Relaxed surfaces of CsSc4Fe2Te2 (P4/mmm)

Miller indices refer to the conventional cell with roughly a = 4.5 Å, c = 11.7 Å. A slab's termination, or an adsorbate's site, needn't be the most stable one. Unless it was free, the lattice is the bulk crystal's, which may come from another functional.

A (001) slab with Fe2Sc4 beyond the crystal's formula (CsFe4Sc8Te2, net moment 2.1 μB), relaxed in r2SCAN:
15
Lattice="4.6043 0 0 0 4.6043 0 0 0 30.906" pbc="T T F"
Sc 2.302 0 8.236
Sc 0 2.302 8.236
Fe 2.302 2.302 9.647
Fe 0 0 9.718
Sc 2.302 0 11.241
Sc 0 2.302 11.241
Te 2.302 2.302 13.168
Cs 0 0 15.453
Te 2.302 2.302 17.738
Sc 2.302 0 19.665
Sc 0 2.302 19.665
Fe 0 0 21.188
Fe 2.302 2.302 21.259
Sc 2.302 0 22.67
Sc 0 2.302 22.67
